Relaxed structures from a DFT study of one CO2 molecule in hydrogenated amorphous silicon carbide (SiC:H) with 42% H (modelled as Si40C44H60)

They can include metastable forms, forms that only their symmetry keeps from distorting, and reference structures, such as a clean host or a free molecule. Many lattices were held, and may come from another functional. Learned potentials proposed many of the starting structures, and made any amorphous part.

A cell of the film with one added CO2 (45 C, 60 H, 2 O and 40 Si atoms), relaxed in r2SCAN+rVV10:
147
Lattice="11.3069 0.6532 0.2007 0.643 11.8084 0.0345 0.1989 0.0314 11.1319" pbc="T T T"
H 2.978 6.811 0.141
C 1.874 6.858 0.103
C 2.116 10.016 0.06
Si 8.922 5.261 0.334
C 3.994 2.868 0.39
H 11.099 6.173 0.509
C 10.32 12.185 0.547
H 3.593 1.874 0.596
H 3.021 10.378 0.559
Si 9.092 2.153 0.794
C 7.171 2.281 0.765
H 1.529 6.105 0.807
Si 5.672 5.46 0.919
H 5.403 6.93 0.91
Si 1.428 8.511 0.931
C 10.832 9.277 1.063
Si 6.562 0.59 1.222
C 10.307 6.092 1.262
H 1.523 4.322 1.424
C 7.424 5.136 1.599
H 5.563 10.221 1.605
H 5.213 0.724 1.793
Si 3.953 4.072 1.804
C 8.168 8.251 1.838
Si 10.042 7.818 2.023
Si 10.058 10.946 1.995
H 10.699 5.446 2.054
H 3.006 1.126 2.175
Si 7.503 3.365 2.278
C 2.173 4.44 2.294
C 9.303 2.834 2.518
C 8.22 11.43 2.528
H 10.094 3.58 2.6
H 2.027 5.423 2.741
Si 7.54 6.652 2.666
C 2.12 8.489 2.657
C 5.635 9.989 2.677
H 5.023 9.093 2.806
H 2.729 9.384 2.831
H 2.747 7.611 2.853
H 1.869 3.687 3.032
Si 7.498 9.74 2.995
C 3.458 1.15 3.169
H 9.398 2.117 3.335
H 0.415 6.207 3.252
Si 4.633 2.646 3.441
H 5.318 5.874 3.48
C 6.54 2.51 3.585
H 8.66 6.433 3.627
H 5.396 7.618 3.637
C 5.99 6.711 3.715
C 10.886 10.687 3.742
C 10.956 7.592 3.758
Si 0.656 8.524 3.784
Si 4.877 11.347 3.761
H 2.625 1.315 3.875
H 11.53 11.551 3.991
Si 7.098 0.76 4.053
H 8.083 4.898 4.549
H 3.774 10.654 4.46
H 3.27 5.581 4.743
C 8.04 9.656 4.903
H 0.926 4.225 4.975
C 6.141 11.941 4.97
H 9.299 1.321 5.156
C 4.512 3.214 5.209
Si 6.411 3.363 5.245
H 1.117 8.627 5.177
Si 9.646 10.697 5.214
C 8.466 0.635 5.348
O 3.689 8.238 5.365
C 7.485 4.855 5.475
Si 6.596 6.493 5.458
Si 10.379 7.161 5.6
H 1.485 2.746 5.715
Si 3.253 4.463 5.731
C 1.478 3.837 5.843
Si 8.274 8.034 5.834
C 3.154 9.153 5.856
Si 6.723 10.532 6.029
Si 4.883 1.537 6.057
H 9.483 3.338 6.127
H 2.596 0.785 6.299
H 11.464 7.877 6.316
H 5.652 9.535 6.319
H 5.492 6.538 6.445
O 2.612 10.043 6.388
C 6.541 2.149 6.628
Si 8.816 4.522 6.749
C 3.384 1.012 7.03
H 3.617 5.089 7.026
H 10.935 9.508 7.008
C 10.23 10.342 6.993
Si 7.788 0.865 7.1
C 10.171 5.811 7.07
H 12.06 12.431 7.217
H 11.104 2.526 7.287
Si 0.426 4.174 7.382
H 2.765 7.846 7.632
H 3.007 1.815 7.674
C 8.359 8.155 7.705
C 7.439 11.165 7.677
H 4.15 11.921 7.667
H 5.451 4.282 7.813
Si 11.071 11.669 8.014
Si 6.414 3.179 8.062
Si 8.757 9.871 8.121
C 11.102 3.162 8.175
H 7.388 7.93 8.158
H 11.555 8.4 8.245
H 6.536 6.27 8.303
C 8.06 4.008 8.377
Si 9.664 7.019 8.548
H 0.548 2.065 8.645
C 9.014 1.005 8.684
H 2.5 4.308 8.724
C 2.802 7.857 8.725
H 3.319 10.577 8.69
C 1.522 4.798 8.844
H 4.611 2.162 9.04
H 3.839 7.61 9.002
Si 9.454 2.919 9.052
C 5.677 1.982 9.248
C 11.229 7.891 9.168
Si 6.498 11.931 9.214
Si 7.298 5.482 9.295
Si 2.402 9.621 9.332
H 5.16 11.297 9.329
Si 1.605 6.586 9.429
C 11.911 10.798 9.428
H 1.057 4.3 9.714
H 5.021 4.901 9.858
C 9.148 9.786 9.961
C 8.623 6.542 10.12
Si 10.876 9.379 10.23
H 0.913 0.766 10.336
Si 9.193 11.651 10.306
C 5.979 4.746 10.379
H 3.624 3.296 10.666
H 6.721 8.56 10.662
Si 0.927 11.258 10.687
Si 5.939 2.892 10.82
C 9.799 3.574 10.806
C 7.381 11.578 10.791
H 10.894 3.689 10.881
Si 8.17 8.34 10.948
H 7.194 10.523 10.992

A cell of the film with one added CO2 (45 C, 60 H, 2 O and 40 Si atoms), relaxed in r2SCAN+rVV10:
147
Lattice="11.3069 0.6532 0.2007 0.643 11.8084 0.0345 0.1989 0.0314 11.1319" pbc="T T T"
Si 8.97 5.225 0.358
C 4.048 3.014 0.503
H 11.165 6.143 0.59
H 2.978 10.209 0.555
C 10.283 12.113 0.57
H 1.666 5.976 0.656
Si 9.1 2.102 0.806
C 7.185 2.251 0.784
H 3.589 2.102 0.851
Si 5.752 5.487 0.945
H 5.526 6.963 0.923
Si 1.416 8.403 0.907
C 10.828 9.206 1.068
Si 6.558 0.558 1.23
C 10.344 6.051 1.309
H 1.611 4.353 1.54
C 7.481 5.108 1.634
H 5.542 10.231 1.644
H 5.218 0.71 1.814
Si 4.046 4.193 1.921
C 8.176 8.217 1.865
Si 10.046 10.884 2.017
H 10.705 5.401 2.112
Si 10.055 7.78 2.06
H 3.022 1.079 2.216
Si 7.532 3.33 2.301
C 2.262 4.571 2.39
C 9.327 2.777 2.53
C 8.215 11.388 2.542
H 10.126 3.515 2.611
C 2.136 8.44 2.625
H 2.091 5.588 2.737
Si 7.569 6.626 2.704
H 2.738 9.348 2.749
C 5.615 9.966 2.709
H 2.787 7.583 2.841
H 5.003 9.067 2.807
Si 7.487 9.707 3.016
C 3.467 1.135 3.21
H 1.976 3.889 3.197
H 9.418 2.058 3.344
H 0.438 6.185 3.289
Si 4.655 2.636 3.475
H 5.332 5.867 3.51
C 6.562 2.485 3.612
H 8.682 6.424 3.679
C 6.009 6.697 3.746
H 5.428 7.613 3.653
C 10.993 7.582 3.795
Si 0.723 8.511 3.818
C 10.905 10.646 3.756
Si 4.859 11.307 3.827
H 2.628 1.335 3.899
H 11.516 11.539 3.987
Si 7.111 0.726 4.06
H 8.074 4.883 4.579
H 3.794 10.594 4.601
H 3.327 5.597 4.868
C 8.047 9.62 4.915
H 0.963 4.261 4.984
C 6.173 11.912 4.977
H 9.324 1.282 5.149
C 4.533 3.185 5.244
H 1.299 8.668 5.183
Si 9.654 10.659 5.221
C 8.487 0.604 5.349
Si 6.425 3.333 5.276
C 7.481 4.834 5.508
Si 6.603 6.477 5.489
Si 10.401 7.145 5.621
H 1.478 2.736 5.665
C 1.493 3.821 5.84
Si 3.279 4.423 5.795
Si 8.29 8.004 5.85
Si 6.731 10.497 6.037
H 2.691 0.601 6.063
Si 4.903 1.495 6.058
H 9.478 3.312 6.123
H 11.485 7.863 6.34
H 5.634 9.512 6.301
H 5.482 6.553 6.462
C 6.552 2.114 6.66
Si 8.826 4.496 6.761
C 3.353 0.906 6.885
H 10.956 9.484 7.006
C 10.235 10.303 6.999
H 0.802 11.689 7.046
Si 7.812 0.833 7.1
H 3.632 4.981 7.122
C 10.181 5.78 7.072
H 11.085 2.485 7.264
H 2.843 1.696 7.434
Si 0.429 4.131 7.375
H 2.647 7.961 7.48
H 4.102 11.842 7.564
C 8.364 8.118 7.72
C 7.468 11.135 7.673
H 5.492 4.262 7.844
Si 11.065 11.626 8.028
Si 6.446 3.152 8.092
Si 8.766 9.831 8.131
C 11.106 3.115 8.158
H 7.391 7.899 8.171
H 11.511 8.397 8.241
H 6.578 6.235 8.313
C 8.089 3.977 8.396
H 0.559 2.01 8.608
Si 9.671 6.979 8.554
C 2.76 7.862 8.571
H 3.204 10.573 8.599
C 9.022 0.969 8.696
H 2.468 4.237 8.755
C 1.51 4.768 8.825
H 3.82 7.634 8.759
H 4.648 2.197 9.001
Si 9.476 2.879 9.064
C 11.224 7.855 9.156
H 5.204 11.249 9.163
Si 6.525 11.912 9.19
C 5.686 1.973 9.288
Si 7.333 5.452 9.314
Si 1.623 6.568 9.338
Si 2.355 9.573 9.289
C 11.867 10.737 9.438
O 2.584 1.695 9.602
H 1.007 4.333 9.709
H 5.059 4.917 9.898
C 9.134 9.739 9.977
C 8.655 6.505 10.143
Si 10.856 9.315 10.242
Si 9.178 11.598 10.322
H 0.765 0.687 10.419
C 3.027 0.937 10.372
C 6.018 4.75 10.411
H 6.728 8.507 10.682
Si 0.869 11.149 10.721
H 3.653 3.455 10.807
C 9.83 3.524 10.822
C 7.359 11.544 10.793
Si 5.953 2.901 10.863
H 10.926 3.627 10.897
Si 8.177 8.298 10.97
H 7.164 10.49 10.992
C 2.126 6.841 11.143
H 3.232 6.879 11.148
C 2.28 9.931 11.157
O 4.133 12.019 11.192

A cell of the film with one added CO2 (45 C, 60 H, 2 O and 40 Si atoms), relaxed in r2SCAN+rVV10:
147
Lattice="11.3069 0.6532 0.2007 0.643 11.8084 0.0345 0.1989 0.0314 11.1319" pbc="T T T"
C 1.946 10.012 0.095
O 4.249 11.7 0.167
Si 8.943 5.267 0.349
C 3.976 2.944 0.393
C 10.255 12.191 0.549
H 3.536 1.976 0.603
H 11.133 6.182 0.595
H 1.637 6.056 0.666
Si 9.063 2.164 0.793
C 7.151 2.299 0.767
H 2.709 10.367 0.773
Si 5.683 5.49 0.935
H 5.422 6.96 0.938
Si 1.351 8.461 0.917
C 10.776 9.25 1.067
Si 6.548 0.6 1.213
C 10.31 6.091 1.313
H 1.53 4.356 1.458
C 7.433 5.149 1.611
H 5.609 10.273 1.703
H 5.216 0.736 1.814
Si 3.959 4.114 1.828
C 8.15 8.254 1.867
Si 10.033 10.938 1.998
H 10.67 5.443 2.118
Si 10.019 7.818 2.062
H 3.021 1.081 2.186
Si 7.491 3.376 2.283
C 2.185 4.517 2.318
C 9.287 2.834 2.518
C 8.201 11.427 2.525
H 10.084 3.574 2.604
C 2.11 8.455 2.618
H 2.041 5.521 2.712
Si 7.527 6.659 2.686
H 2.718 7.563 2.815
H 5.015 9.08 2.802
H 2.754 9.332 2.754
C 5.621 9.986 2.757
Si 7.49 9.742 3.027
H 1.88 3.805 3.092
C 3.439 1.128 3.194
H 9.382 2.109 3.327
H 0.421 6.236 3.28
Si 4.613 2.64 3.446
H 5.326 5.845 3.515
C 6.524 2.523 3.588
H 5.349 7.595 3.624
H 8.644 6.453 3.658
C 5.969 6.708 3.733
C 10.899 10.701 3.739
C 10.971 7.628 3.789
Si 0.702 8.557 3.812
H 2.586 1.33 3.865
Si 4.837 11.326 3.851
Si 7.087 0.772 4.045
H 11.518 11.589 3.969
H 8.055 4.93 4.559
H 3.785 10.613 4.643
H 3.294 5.625 4.792
C 8.052 9.672 4.91
H 0.931 4.312 4.961
C 6.15 11.959 4.983
H 9.307 1.343 5.109
C 4.5 3.221 5.215
Si 6.396 3.38 5.246
H 1.278 8.718 5.177
Si 9.652 10.717 5.206
C 8.477 0.661 5.322
C 7.463 4.877 5.488
Si 6.584 6.522 5.475
H 1.447 2.792 5.646
Si 10.384 7.193 5.613
Si 3.252 4.474 5.747
C 1.466 3.877 5.816
Si 8.275 8.051 5.841
Si 6.733 10.546 6.03
Si 4.881 1.547 6.062
H 9.472 3.361 6.122
H 2.557 0.962 6.212
H 11.465 7.915 6.332
H 5.647 9.553 6.307
H 5.472 6.598 6.458
C 6.539 2.171 6.632
Si 8.811 4.547 6.747
C 3.358 0.953 6.963
H 10.968 9.548 6.982
C 10.239 10.36 6.98
H 0.796 11.752 7.022
Si 7.81 0.898 7.07
H 3.612 5.063 7.058
C 10.168 5.832 7.061
H 11.111 2.538 7.283
Si 0.42 4.195 7.361
H 4.076 11.734 7.355
H 2.634 8.095 7.521
C 7.485 11.192 7.648
C 8.356 8.17 7.71
H 3.028 1.589 7.791
H 5.474 4.328 7.801
Si 11.061 11.687 8.006
Si 6.425 3.218 8.059
Si 8.771 9.883 8.113
C 11.11 3.182 8.166
H 7.383 7.964 8.17
H 11.497 8.462 8.229
H 6.559 6.299 8.319
C 8.071 4.034 8.381
Si 9.663 7.029 8.545
H 0.56 2.094 8.637
C 2.748 7.964 8.609
C 9.017 1.032 8.668
H 2.475 4.319 8.724
H 3.207 10.675 8.705
C 1.512 4.843 8.803
H 3.808 7.739 8.794
H 4.619 2.19 9.028
Si 9.462 2.94 9.05
H 5.201 11.402 9.026
C 11.213 7.92 9.145
Si 6.545 11.993 9.137
C 5.687 2.031 9.246
Si 7.314 5.504 9.311
Si 1.611 6.644 9.336
Si 2.331 9.667 9.345
C 11.851 10.818 9.431
H 1.017 4.404 9.69
H 5.035 4.949 9.866
C 9.128 9.798 9.96
C 8.659 6.542 10.13
Si 10.845 9.381 10.231
Si 9.171 11.662 10.294
H 0.861 0.766 10.364
C 5.988 4.783 10.391
H 3.619 3.401 10.673
H 6.761 8.474 10.659
O 4.897 9.528 10.661
Si 0.833 11.273 10.694
Si 5.923 2.929 10.829
C 9.804 3.577 10.811
C 7.35 11.6 10.76
H 10.9 3.675 10.899
H 7.206 10.537 10.943
Si 8.19 8.33 10.961
C 4.68 10.641 10.951
C 2.093 6.915 11.142
H 3.198 6.97 11.162
